Relaxed structures from a DFT study of one Cl2 molecule in hydrogenated amorphous silicon carbonitride (SiCN:H) with 21% H (modelled as Si46N32C26H28)

They can include metastable forms, forms that only their symmetry keeps from distorting, and reference structures, such as a clean host or a free molecule. Many lattices were held, and may come from another functional. Learned potentials proposed many of the starting structures, and made any amorphous part.

A cell of the film with one added Cl2 (26 C, 2 Cl, 28 H, 32 N and 46 Si atoms), relaxed in r2SCAN+rVV10:
134
Lattice="11.2932 -0.0652 0.0186 -0.0687 11.1147 0.2766 0.0202 0.2723 11.0325" pbc="T T T"
N 8.842 1.575 0.212
C 5.462 1.404 0.393
N 8.258 5.803 0.448
Si 1.469 2.764 0.487
Si 6.966 9.148 0.637
N 2.645 10.969 0.58
Si 9.908 2.863 0.816
C 5.279 9.789 0.785
C 4.563 4.482 0.859
Si 2.939 5.463 0.91
N 11.079 10.875 0.905
H 10.775 7.309 0.991
N 11.177 6.399 1.205
Si 4.348 8.208 1.174
H 9.218 8.968 1.306
C 8.548 9.845 1.33
C 6.014 7.301 1.406
N 0.113 2.334 1.506
Si 4.577 2.718 1.497
C 2.819 2.254 1.591
Si 5.742 0.115 1.767
Si 2.784 0.459 1.948
Si 5.655 5.377 1.939
Si 8.39 5.346 2.13
Si 0.015 0.69 2.167
H 10.604 4.265 2.173
C 9.593 3.917 2.314
N 7.004 4.377 2.356
H 2.493 2.761 2.509
N 7.088 0.427 2.626
N 3.527 8.32 2.714
C 2.256 5.771 2.809
Si 0.397 6.264 2.804
N 1.425 0.103 2.926
Si 8.444 10.741 3.028
N 8.065 6.834 3.086
C 4.209 11.11 3.115
C 5.078 2.735 3.343
Si 6.34 7.323 3.267
C 9.934 0.755 3.372
H 11.209 4.953 3.384
C 5.042 5.986 3.508
Si 9.776 2.631 3.705
Si 6.855 3.23 3.658
Si 3.477 6.882 3.672
Si 4.13 9.465 3.845
H 1.746 3.225 3.926
C 10.766 7.34 4.049
H 11.218 8.341 4.127
N 5.801 8.781 4.083
Si 4.619 1.134 4.264
Si 4.814 4.347 4.334
Si 2.168 4.586 4.292
N 8.208 2.561 4.373
Si 8.905 7.641 4.356
C 8.588 9.563 4.592
Si 1.777 11.039 4.896
N 6.33 4.207 4.993
N 2.859 9.664 5.069
C 2.998 1.234 5.234
Si 6.777 9.724 5.185
C 5.948 0.205 5.258
H 6.774 0.896 5.433
H 2.616 2.243 5.362
N 10.524 3.04 5.383
N 3.537 4.507 5.42
N 1.064 5.228 5.354
Si 9.709 10.983 5.361
N 3.444 7.171 5.455
Si 0.056 6.608 5.591
N 7.951 6.837 5.655
H 0.276 0.981 5.969
Si 8.883 2.664 5.981
Si 7.073 5.317 5.973
C 0.212 11.023 5.964
H 3.197 0.874 6.249
Si 2.598 8.457 6.271
N 8.94 0.877 6.413
Si 0.259 4.144 6.415
H 7.686 7.528 6.365
N 8.208 4.165 6.543
Si 3.882 5.876 6.549
H 6.756 9.097 6.539
H 5.454 11.133 6.527
C 0.864 7.924 6.572
Cl 5.507 2.678 6.742
H 0.097 8.68 6.757
H 0.387 10.513 6.918
N 5.687 5.818 7.005
C 10.688 5.584 7.106
Si 9.241 4.754 7.717
Si 0.799 6.618 7.872
N 1.159 3.651 7.965
Si 8.925 1.054 8.146
Cl 4.603 1.28 8.052
C 2.659 6.063 8.074
H 6.881 7.85 8.05
C 3.16 8.871 8.073
H 4.259 8.931 8.171
C 9.665 2.813 8.274
H 4.536 3.678 8.331
Si 6.615 6.439 8.333
H 2.798 9.89 8.276
H 6.59 0.848 8.619
N 8.207 5.7 8.705
Si 2.482 4.488 8.992
N 7.437 1.149 9.095
H 8.962 2.972 9.098
Si 11.27 3.054 9.156
N 4.147 3.95 9.237
H 10.548 10.635 9.225
Si 2.569 7.552 9.348
N 9.673 11.073 9.508
C 0.665 7.225 9.575
H 1.085 10.639 9.624
H 4.092 10.971 9.559
H -0.003 8.087 9.696
H 8.183 8.808 9.652
N 5.917 6.219 9.868
N 1.056 2.089 10.092
Si 8.432 4.91 10.226
N 7.022 3.791 10.321
Si 5.409 4.58 10.253
N 7.433 8.551 10.282
C 10.29 4.338 10.407
Si 1.206 0.411 10.534
H 4.354 6.993 10.537
Si 7.183 2.082 10.563
Si 4.38 0.253 10.704
C 1.774 4.763 10.835
Si 0.229 5.819 10.765
Si 9.568 0.225 10.976
Si 6.984 7.064 10.956
C 3.428 7.378 11.014

A cell of the film with one added Cl2 (26 C, 2 Cl, 28 H, 32 N and 46 Si atoms), relaxed in r2SCAN+rVV10:
134
Lattice="11.2786 -0.0256 -0.1867 -0.0251 11.1966 0.0234 -0.1869 0.023 10.8884" pbc="T T T"
H 0.08 6.021 0.073
N 6.568 1.049 0.209
Si 1.89 2.625 0.244
Si 4.704 0.842 0.324
Si 3.664 5.715 0.279
Si 7.071 5.447 0.491
H 2.503 7.965 0.55
C 0.841 1.098 0.648
Si 0.442 4.686 0.564
C 3.531 7.645 0.716
Si 9.092 2.976 0.924
H 1.508 0.272 0.964
N 7.675 3.916 1.01
C 2.294 4.416 1.018
Si 6.977 8.332 1.043
N 7.678 9.948 1.018
H 5.209 4.119 1.072
C 5.265 5.226 1.134
N 10.446 4.008 1.405
N 7.798 6.826 1.423
H 10.408 10.419 1.368
Cl 0.298 8.243 1.472
Si 10.696 0.645 1.609
H 4.527 0.938 1.78
H 7.127 3.629 1.819
Si 7.496 0.227 1.867
C 8.932 1.411 1.97
N 5.789 8.514 2.268
H 2.568 1.282 2.369
Si 4.086 8.204 2.414
Si 2.629 3.932 2.79
Si 5.191 5.465 3.002
C 2.718 2.075 3.093
Si 10.503 4.51 3.057
Si 8.132 6.41 3.108
H 9.442 8.986 3.289
N 9.863 6.094 3.409
N 3.397 9.568 3.387
C -0.057 1.044 3.504
N 6.949 5.127 3.494
N 4.183 6.88 3.485
H 3.647 1.886 3.626
Si 9.56 1.794 3.707
N 4.074 4.346 3.697
C 6.727 10.807 3.677
C 1.001 4.172 3.754
Si 6.566 8.858 3.783
N 9.334 3.511 3.909
Si 1.166 2.273 4.063
C 10.033 9.001 4.216
Si 4.75 10.426 4.299
H 7.086 2.738 4.497
C 7.617 7.519 4.493
Si 10.747 10.744 4.514
Si 7.784 4.026 4.602
Si 10.594 7.211 4.569
Si 2.539 9.618 5.015
H 5.52 2.96 5.134
Si 4.319 7.413 5.127
C 5.385 8.916 5.134
C 9.391 0.711 5.206
N 0.906 6.859 5.185
Si 1.188 5.146 5.296
Si 7.675 0.034 5.36
H 5.894 1.225 5.369
H 10.541 3.779 5.441
Si 4.195 4.639 5.424
C 3.62 11.157 5.534
Si 8.796 8.422 5.589
N 5.17 6.018 5.715
C 0.944 10.398 5.678
N 1.327 2.113 5.769
H 4.093 2.433 5.904
C 4.935 3.135 6.043
Si 6.822 6.396 5.978
Si 2.034 0.621 6.101
N 6.577 1.097 6.113
C 11.108 4.424 6.13
N 2.707 5.021 6.135
C 2.967 8.161 6.141
N 9.791 7.075 6.199
C 7.865 4.887 6.341
C 7.899 9.762 6.524
Si 6.228 9.026 6.717
Si 9.682 5.373 6.825
Si 1.456 7.42 6.807
Si 9.757 1.018 7.022
H 3.573 8.584 6.954
Si 0.7 3.024 7.087
Si 5.892 2.181 7.287
N 6.671 7.472 7.343
Si 3.982 11 7.332
H 8.433 1.274 7.556
Si 0.607 10.273 7.56
H 10.894 8.223 7.737
N 5.082 9.772 7.71
N 10.746 2.182 7.771
N 0.588 8.577 7.846
N 10.245 10.719 7.795
C 2.168 0.16 7.938
Si 2.631 4.971 7.912
N 1.41 6.169 7.995
C 4.629 1.279 8.187
C 2.135 3.253 8.201
Si 8.661 10.032 8.213
Si 7.734 4.391 8.274
N 9.463 4.572 8.435
N 6.979 2.798 8.501
H 5.356 9.85 8.676
Si 2.958 1.702 8.765
H 4.363 6.351 8.938
H 1.108 6.512 8.904
N 8.706 8.444 8.939
H 5.126 0.778 9.016
Si 7.215 7.483 8.988
Si 10.206 3.143 9.114
H 1.587 3.543 9.109
H 3.476 8.572 9.142
N 7.618 11.087 9.239
H 4.558 4.621 9.328
C 3.83 5.445 9.268
H 5.996 5.692 9.251
C 7.068 5.681 9.493
Si 7.526 1.594 9.708
H 9.25 8.413 9.804
N 9.031 2.383 10.176
N 0.329 3.499 10.244
C 6.153 8.416 10.192
Cl 0.442 8.517 10.243
Si 4.306 8.729 10.358
H 0.375 0.854 10.498
N 3.176 1.835 10.508
Si 6.534 10.363 10.471
N 4.7 10.44 10.666

A cell of the film with one added Cl2 (26 C, 2 Cl, 28 H, 32 N and 46 Si atoms), relaxed in r2SCAN+rVV10:
134
Lattice="10.6766 -0.1583 -0.1676 -0.1569 11.6929 0.0446 -0.16 0.0459 11.3852" pbc="T T T"
Si 6.566 5.169 0.195
H 1.851 7.638 0.21
Si 3.738 9.558 0.196
C 6.688 11.183 0.19
H 2.149 1.487 0.287
C 3.665 11.353 0.322
H 7.445 0.374 0.445
H 1.187 4.758 0.395
Si 4.682 2.998 0.508
N 5.632 6.67 0.463
H 1.412 11.107 0.797
H 6.966 3.093 1.349
H 10.508 6.997 1.27
C 9.463 7.333 1.274
C 6.15 3.829 1.365
Si 9.345 9.148 1.442
N 4.897 9.088 1.546
H 9.845 0.643 1.697
N 3.854 2.129 1.765
Si 6.151 10.337 1.814
Si 3.95 0.405 2.026
H 8.92 6.687 1.961
Si 4.998 7.391 1.959
H 2.615 8.032 1.977
Si 1.027 11.172 2.204
H 2.63 6.323 2.315
H 0.509 1.853 2.406
H 5.949 4.078 2.41
C 7.749 9.548 2.386
C 0.05 0.865 2.515
C 3.153 7.261 2.539
N 0.084 9.74 2.455
H 6.257 0.872 2.621
H 3.899 2.652 2.646
Cl 9.344 3.933 2.706
H 6.954 6.081 2.703
C 5.637 0.025 2.974
H 3.883 4.818 2.997
H 8.068 10.363 3.071
N 2.519 11.496 3.141
C 6.294 6.751 3.27
H 1.489 4.335 3.747
Si 7.382 8.289 3.71
Si 10.396 8.982 3.849
N 3.961 4.846 4.011
Si 10.265 0.419 4.094
H 8.55 1.931 4.086
H 0.94 8.376 4.226
N 9.044 7.921 4.263
N 8.682 0.971 4.41
Si 2.943 7.682 4.375
Cl 9.6 4.772 4.561
H 1.403 2.026 4.679
Si 5.251 5.857 4.667
N 10.009 10.414 4.678
H 6.232 1.998 4.794
Si 2.365 4.933 4.786
Si 2.957 11.186 4.82
N 6.458 9.151 4.903
Si 5.86 0.569 4.973
C 3.281 9.389 5.095
N 0.661 1.612 5.241
N 1.817 6.581 5.191
N 4.397 7.209 5.163
H 7.5 6.612 5.624
Si 4.919 8.734 5.595
N 4.255 0.504 5.709
Si 8.755 7.328 5.866
N 1.751 11.147 6.018
Si 8.63 0.846 6.133
H 9.393 3.009 6.144
H 2.118 2.979 6.181
C 2.498 3.984 6.344
Si 9.988 9.868 6.349
C 7.068 -0.079 6.449
C 5.567 5.243 6.42
Si 7 9.721 6.472
H 6.521 4.719 6.586
N 9.94 6.279 6.613
Si 0.877 7.082 6.569
N 0.642 8.809 6.599
Si 2.164 9.616 6.583
Si 1.043 0.709 6.671
N 8.786 2.459 6.752
C 8.553 8.861 6.949
C 10.063 -0.114 6.961
Si 4.293 3.984 7.043
H 7.698 6.015 7.308
C 5.55 8.843 7.347
Si 4.123 1.006 7.497
N 4.965 2.498 7.669
Si 5.576 6.869 7.715
Si 2.053 4.728 8.04
C 2.189 1.012 8.186
C 1.44 6.47 8.24
C 7.34 6.526 8.198
Si 6.951 0.328 8.307
C 2.783 9.534 8.329
Si 8.917 2.714 8.45
Si 10.234 5.982 8.414
N 3.643 4.574 8.469
Si 8.24 8.056 8.621
Si 4.597 9.808 8.618
Si 9.844 -0.083 8.756
N 9.125 4.452 8.763
C 5.013 11.612 8.779
N 7.36 1.965 8.902
N 10.127 1.597 9.121
Si 1.942 11.029 9.113
N 8.077 11.067 9.139
Si 2.609 7.764 9.201
Si 5.841 2.707 9.269
N 1.253 3.851 9.273
C 4.419 6.926 9.252
Si 1.141 2.138 9.409
Si 7.646 5.163 9.367
C 9.803 7.481 9.523
N 0.318 10.68 9.51
C 6.052 4.416 9.85
Si 4.379 5.159 9.818
C 7.293 8.399 10.242
N 4.7 9.332 10.303
Si 0.061 9.194 10.423
Si 5.543 7.846 10.461
Si 5.107 0.23 10.644
N 5.067 1.971 10.64
Si 7.756 10.168 10.594
Si 1.879 3.917 10.948
C 1.911 8.521 10.915
N 1.62 2.229 11.047
N 7.957 5.642 10.998
Si 8.615 7.202 10.981
N 3.549 4.354 11.173
N 9.391 9.805 11.236

A cell of the film with one added Cl2 (26 C, 2 Cl, 28 H, 32 N and 46 Si atoms), relaxed in r2SCAN+rVV10:
134
Lattice="10.6766 -0.1583 -0.1676 -0.1569 11.6929 0.0446 -0.16 0.0459 11.3852" pbc="T T T"
H 2.209 1.449 0.242
Si 6.56 5.179 0.191
H 1.85 7.652 0.215
Si 3.738 9.567 0.197
C 6.694 11.186 0.199
Cl 9.435 2.773 0.312
C 3.672 11.362 0.322
H 1.207 4.721 0.426
H 7.449 0.376 0.458
Si 4.691 3.004 0.51
N 5.622 6.679 0.462
H 1.433 11.058 0.807
H 10.49 6.981 1.267
C 9.45 7.331 1.269
H 6.944 3.112 1.4
C 6.136 3.853 1.375
Si 9.348 9.143 1.45
N 4.895 9.093 1.549
H 9.872 0.568 1.715
N 3.865 2.131 1.768
Si 6.156 10.333 1.82
H 8.893 6.69 1.948
Si 3.963 0.408 2.028
Si 4.986 7.394 1.959
H 2.606 8.051 1.985
Cl 9.485 3.785 2.056
Si 1.053 11.128 2.214
H 2.609 6.34 2.312
H 0.529 1.795 2.406
H 5.899 4.127 2.406
C 7.752 9.535 2.397
C 0.076 0.808 2.528
C 3.138 7.273 2.543
N 0.096 9.704 2.466
H 6.277 0.868 2.622
H 3.915 2.655 2.647
H 6.928 6.067 2.697
C 5.649 0.028 2.977
H 3.83 4.824 2.998
H 8.066 10.346 3.089
N 2.542 11.479 3.141
C 6.275 6.739 3.271
Si 7.384 8.264 3.714
H 1.39 4.355 3.814
Si 10.395 8.959 3.861
N 3.912 4.848 4.012
Si 10.275 0.392 4.098
H 8.59 1.938 4.069
N 9.055 7.87 4.257
H 0.955 8.386 4.256
N 8.697 0.975 4.394
Si 2.929 7.686 4.382
H 1.423 1.986 4.67
Si 5.221 5.848 4.665
N 9.993 10.394 4.686
H 6.234 2.002 4.792
Si 2.326 4.944 4.809
Si 2.967 11.181 4.822
N 6.46 9.134 4.902
Si 5.863 0.573 4.969
C 3.282 9.389 5.103
N 0.663 1.611 5.236
N 1.801 6.593 5.206
N 4.383 7.205 5.166
H 7.524 6.557 5.604
Si 4.917 8.728 5.596
N 4.26 0.504 5.709
Si 8.77 7.286 5.87
N 1.751 11.148 6.008
Si 8.637 0.858 6.119
H 9.461 3.011 6.128
H 2.086 2.993 6.196
C 7.077 -0.074 6.437
C 2.479 3.992 6.361
C 5.551 5.24 6.417
Si 9.982 9.862 6.36
Si 7.002 9.717 6.464
H 6.505 4.716 6.583
N 9.95 6.284 6.642
Si 0.865 7.088 6.59
N 0.643 8.819 6.614
Si 2.163 9.621 6.586
Si 1.046 0.708 6.667
N 8.813 2.486 6.717
C 8.548 8.85 6.938
C 10.062 -0.105 6.962
Si 4.277 3.987 7.049
H 7.689 6.023 7.302
C 5.547 8.85 7.345
Si 4.125 1.008 7.495
N 4.956 2.504 7.67
Si 5.568 6.875 7.714
Si 2.046 4.743 8.057
C 2.188 1.014 8.177
C 7.331 6.534 8.191
Si 6.954 0.334 8.295
C 1.445 6.484 8.26
C 2.783 9.545 8.332
Si 8.913 2.744 8.421
Si 10.23 6.007 8.406
N 3.637 4.579 8.478
Si 8.235 8.063 8.616
Si 4.598 9.815 8.618
Si 9.841 -0.075 8.759
N 9.116 4.467 8.754
C 5.02 11.619 8.778
N 7.363 1.981 8.865
N 10.118 1.618 9.131
Si 1.94 11.034 9.114
N 8.077 11.08 9.142
Si 2.608 7.771 9.207
Si 5.843 2.714 9.264
N 1.249 3.856 9.286
C 4.419 6.933 9.254
Si 1.156 2.143 9.398
Si 7.638 5.175 9.359
C 9.798 7.499 9.525
N 0.315 10.695 9.516
C 6.051 4.42 9.847
Si 4.379 5.165 9.82
C 7.289 8.415 10.237
N 4.698 9.341 10.303
Si 0.058 9.205 10.428
Si 5.542 7.855 10.461
Si 5.118 0.235 10.646
N 5.087 1.976 10.644
Si 7.757 10.178 10.598
C 1.911 8.534 10.918
N 1.666 2.205 11.023
Si 1.894 3.901 10.954
N 7.937 5.673 10.982
Si 8.607 7.222 10.974
N 3.556 4.356 11.175
N 9.391 9.817 11.249

A cell of the film with one added Cl2 (26 C, 2 Cl, 28 H, 32 N and 46 Si atoms), relaxed in r2SCAN+rVV10:
134
Lattice="11.1336 0.1343 0.0898 0.134 11.1444 -0.0813 0.0886 -0.0813 11.3627" pbc="T T T"
H 3.153 3.069 0.045
C 4.443 7.54 -0.019
H 1.179 1.451 0.225
C 9.545 6.214 0.164
H 10.277 5.437 0.411
Si 7.783 5.877 0.446
H 8.595 1.38 0.522
C 10.959 10.049 0.482
C 4.85 10.63 0.547
H 4.464 6.612 0.57
Si 1.568 10.199 0.633
N 6.999 7.383 0.867
C 1.671 0.837 0.989
Si 3.522 1.011 1.003
C 9.684 7.511 1.014
C 8.237 10.186 1.041
Si 6.255 3.465 1.058
Si 6.696 11.143 1.178
Si 4.135 8.865 1.29
N 7.602 4.5 1.505
N 6.435 1.808 1.586
Si 8.016 8.491 1.651
Si 9.852 10.527 1.832
H 4.958 5.295 1.89
H 1.04 6.264 1.902
C 2.482 9.376 2.047
H 3.968 3.887 2.175
C 5.002 4.247 2.227
N 10.277 0.915 2.563
Si 0.936 1.184 2.696
Si 10.109 7.221 2.68
N 4.883 8.271 2.739
C 3.771 1.256 2.812
N 0.491 6.319 2.758
N 6.394 10.878 2.798
Si 5.555 1.241 3.021
Si 8.431 4.579 3.087
N 10.449 9.095 3.099
N 1.642 2.928 3.19
N 9.883 3.699 3.177
Si 3.25 10.677 3.346
N 8.834 6.242 3.403
Si 1.119 9.241 3.387
Si 5.905 9.468 3.514
Si 9.696 2.02 3.697
C 7.564 8.641 3.662
C 1.474 10.963 3.877
N 2.997 6.1 3.991
H 10.077 9.31 4.036
Si 3.081 2.458 4.113
Si 0.31 3.711 4.072
Si 5.537 4.523 4.056
Si 4.308 7.266 4.06
H 8.192 9.418 4.111
Si 1.347 6.518 4.214
C 5.825 6.31 4.436
Si 7.586 6.971 4.417
C 4.551 10.217 4.543
C 7.262 3.94 4.564
N 5.729 1.577 4.659
N 1.172 8.168 4.743
N 11.035 2.313 4.786
N 8.662 1.412 4.99
C 4.205 3.781 5.224
Si 7.157 2.186 5.295
Si 2.883 5.049 5.425
C 0.912 5.096 5.378
Si 4.521 0.634 5.52
N 2.893 1.391 5.502
H 5.752 6.205 5.532
Si 1.449 0.349 5.695
C 3.797 7.969 5.745
N 8.169 6.433 6.006
Si 9.986 1.978 6.068
H 10.099 4.335 6.067
Si 4.926 9.347 6.136
Si 7.851 4.725 6.205
Si 2.085 8.525 6.223
H 6.338 8.835 6.181
H 4.013 7.079 6.323
C 9.385 3.697 6.608
N 11.124 0.841 6.705
N 2.235 10.209 6.665
H 3.05 5.649 6.761
H 7.854 6.989 6.804
H 10.082 9.385 6.942
N 6.517 2.144 6.953
Si 5.265 3.377 7.007
C 5.011 11.014 7.065
Si 0.539 5.808 7.369
N 6.518 4.583 7.497
H 8.853 11.126 7.499
C 1.027 7.67 7.575
H 2.213 2.19 7.819
Cl 5.353 6.209 7.84
Si 3.309 11.011 7.864
Si 6.339 0.711 7.968
H 1.572 4.984 8.058
Si 10.79 9.072 8.216
Si 0.332 0.837 8.283
C 8.057 0.199 8.433
Si 9.778 3.839 8.364
C 2.098 1.309 8.453
N 4.405 3.101 8.472
N 10.265 5.508 8.532
H 1.689 7.568 8.454
Cl 4.226 7.993 8.475
H 3.528 3.61 8.567
N 10.429 2.28 8.803
N 11.157 10.633 9.057
N 8.349 3.472 9.248
N 3.784 10.319 9.343
Si 8.821 1.802 9.406
Si 6.972 4.445 9.377
H 2.347 1.585 9.48
C 9.617 8.325 9.488
N 5.771 0.92 9.635
Si 9.277 6.507 9.65
Si 8.334 9.82 9.688
Si 4.998 2.418 9.987
C 7.381 6.104 9.968
N 6.649 9.256 9.978
H 3.052 9.993 9.97
Si 5.312 10.484 10.125
Si 10.152 10.857 10.533
N 6.06 3.606 10.648
H 3.71 7.382 10.638
H 0.809 7.459 10.719
Si 6.323 7.614 10.672
H 2.251 9.409 10.847
C 9.405 1.408 11.083
Si 10.678 8.329 11.139
N 3.833 2.183 11.198
H 10.109 2.203 11.344

A cell of the film with one added Cl2 (26 C, 2 Cl, 28 H, 32 N and 46 Si atoms), relaxed in r2SCAN+rVV10:
134
Lattice="11.3335 0.0023 -0.0803 0.0021 11.3326 0.0532 -0.0801 0.0533 11.3846" pbc="T T T"
C 6.917 3.211 0.126
H 10.309 8.055 0.137
N 0.317 1.192 0.209
H 0.232 5.038 0.38
Cl 4.739 7.591 0.439
Si 2.76 4.601 0.578
H 6.813 4.155 0.673
Si 10.489 4.104 0.811
H 2.681 10.915 0.813
C 2.534 2.89 1.032
H 8.437 5.57 1.001
N 7.046 0.029 1.286
N 4.882 1.444 1.319
N 9.166 1.55 1.354
Si 6.509 1.793 1.418
C 10.167 10.445 1.452
Si 10.85 1.143 1.648
H 1.557 3.068 1.625
C 9.072 4.987 1.679
N 11.197 3.069 1.962
Si 8.632 11.329 1.972
Cl 4.595 8.906 2.098
C 2.543 5.465 2.221
H 1.554 5.953 2.225
H 10.552 9.731 2.198
Si 3.721 2.205 2.306
H 9.577 5.735 2.324
H 3.267 6.281 2.357
H 6.915 8.219 2.393
N 7.012 2.599 2.825
H 1.962 0.64 2.856
N 2.968 0.799 2.929
Si 8.066 4.083 3.023
H 6.082 5.376 2.976
H 8.415 8.367 3.294
C 7.319 8.345 3.4
H 2.318 8.492 3.361
C 11.191 0.938 3.601
Si 10.914 2.849 3.618
N 4.205 3.37 3.595
C 6.755 5.137 3.829
C 8.287 11.276 3.779
Si 2.721 4.373 3.855
N 4.942 10.037 4.01
Si 7.858 1.783 4.131
Si 6.818 10.016 4.14
Si 3.725 0.031 4.258
C 9.145 3.179 4.265
N 2.496 8.494 4.364
C 1.302 3.309 4.536
Si 10.112 11.004 4.502
Si 6.926 6.93 4.589
Si 5.69 3.675 4.651
H 2.404 6.462 4.774
H 4.618 1.027 4.885
Si 4.193 8.639 4.885
N 10.833 9.375 4.89
Si 1.178 1.387 5.008
N 2.926 5.614 5.038
N 5.225 7.219 5.109
N 6.718 2.239 5.409
C 2.227 11.164 5.421
Si 1.308 9.273 5.471
N 8.308 7.227 5.709
N 10.47 4.756 5.934
Si 9.831 8.2 5.905
N 6.936 10.072 5.858
N 9.686 0.156 6.033
Si 8.996 3.916 6.004
Si 4.279 6.001 6.012
N 5.128 4.516 6.135
H 10.898 7.228 6.099
Si 0.617 3.855 6.214
H 10.558 5.575 6.523
C 0.441 2.025 6.649
C 4.077 9.267 6.561
H 3.312 3.061 6.707
Si 8.38 10.549 6.673
N 7.743 4.87 6.876
N 1.511 8.52 6.981
Si 5.669 10.033 7.041
Si 3.052 10.789 7.033
Si 10.169 1.434 7.076
Si 7.354 1.874 7.059
N 8.928 2.579 7.069
Si 8.374 6.402 7.288
H 1.601 5.819 7.361
Si 6.191 4.324 7.483
C 9.15 9.081 7.471
N 3.812 6.61 7.635
N 7.689 0.285 7.727
C 3.165 2.71 7.733
C 1.198 4.862 7.696
H 9.795 6.376 7.675
Si 3.046 8.239 7.651
C 4.616 11.356 7.899
Si 1.63 1.678 8.015
H 10.09 9.352 8.018
C 6.223 2.658 8.147
H 0.261 5.088 8.229
Si 4.617 1.771 8.328
C 1.741 11.167 8.32
N 6.21 9.239 8.503
C 10.289 0.821 8.844
N 7.72 6.993 8.768
Si 0.093 10.779 8.847
Si 2.244 3.939 8.886
Si 7.822 8.695 8.856
N 5.583 4.859 9.067
Si 8.635 0.159 9.175
Si 4.332 6.013 9.192
H 6.949 6.496 9.21
N 3.312 9.054 9.308
Si 4.858 9.979 9.286
H 7.071 1.623 9.565
C 1.266 2.557 9.618
Si 5.876 3.274 9.89
H 4.89 7.176 9.872
Si 2.12 10.189 9.918
N 4.575 2.086 10.074
Si 10.941 2.089 10.13
H 2.152 6.037 10.125
C 2.896 5.214 10.191
N 0.333 9.798 10.207
C 8.469 9.847 10.216
C 7.736 1.162 10.284
N 9.847 3.293 10.747
N 5.412 10.729 10.711
C 2.746 0.065 11.14
Si 7.072 10.941 11.081
Si 4.434 0.751 11.172
Si 1.829 1.685 11.174
Si 10.159 9.562 11.211
Si 8.473 2.423 11.323
